Crystal record: Cd4Cl3FAt4 (I-42m)

Cd4Cl3FAt4 was built from CaFAt (P4/nmm; itself a constructed crystal) by replacing 75% of the F by Cl in an ordered pattern, then replacing Ca by Mg, then replacing Mg by Cd.

How was it computed?
Structure relaxed by HSE06+D3 in the program VASP. Relaxed separately: r2SCAN+D3(BJ) (our DFT code) and r2SCAN+rVV10+SOC (our DFT code).

Computing times, on virtual CPUs of a shared AMD EPYC server
Method | k-points | One run
HSE06+D3 (VASP) | 2×2×2 | not given
r2SCAN+D3(BJ) (our DFT code) | 4×4×4 | 1.7 min on 2 CPUs
r2SCAN+rVV10+SOC (our DFT code) | 4×4×4 | 2.4 min on 8 CPUs
DD-r2SCANH (VASP) | 2×2×2 | not given
One run is the wall time to compute the 12-atom cell from scratch, at fixed geometry with those k-points, plus any analysis of its bands, orbitals and charges, which differs between methods. One run of DD-r2SCANH (VASP) leaves out the run for its permittivity. Semilocal runs correct the energies, forces and stresses of HSE06+D3 (VASP) for a coarse k-mesh, and a single run's time leaves them out.

Spin-orbit coupling splits the 6p bands of At by 2 eV or more, so the gaps, masses and densities of states of a method without it are rough. HSE06+D3 (VASP): In tests on layered crystals, this functional mostly had a layer's own lattice within 1%, but put the layers 2 to 3% too far apart. The HSE06+D3 k-mesh is coarse, which can put its gap about 0.1 eV off.

What does the calculation predict?
Method | Band gap (eV) | Formation energy (eV/atom) | Volume per atom (Å³) | Harmonic-mean electron mass (m_e)
HSE06+D3 | 1.20 | n/a | 29.59 | n/a
r2SCAN+D3(BJ) | 0.84 | −0.997 | 28.80 | 0.132
r2SCAN+rVV10+SOC | 0.20 | −0.836 | 28.78 | n/a

In HSE06+D3 the gap is indirect; the valence edge is mainly At p. BEEF-vdW in the program VASP disagrees on the volume per atom, giving 32.90 Å³. The hybrid DD-r2SCANH in the program VASP disagrees on the band gap, giving 1.65 eV.

What is known of its stability?
At 0 K, HSE06+D3 finds it unstable, with imaginary vibration at the zone centre (down to 103i cm⁻¹).

Where are the atoms?
The crystal is tetragonal (I-42m). Its primitive cell in fractional coordinates:
a, b, c = 6.152, 6.152, 10.343 Å; α, β, γ = 107.3°, 107.3°, 90°
Cl 0 0 0
Cl 0.5 0.5 0
Cl 0 0.5 0
F 0.5 0 0
Cd 0.7941 0.8701 0.1642
Cd 0.3701 0.2941 0.1642
Cd 0.6299 0.1299 0.8358
Cd 0.2059 0.7059 0.8358
At 0.1095 0.0585 0.668
At 0.5585 0.6095 0.668
At 0.4415 0.9415 0.332
At 0.8905 0.3905 0.332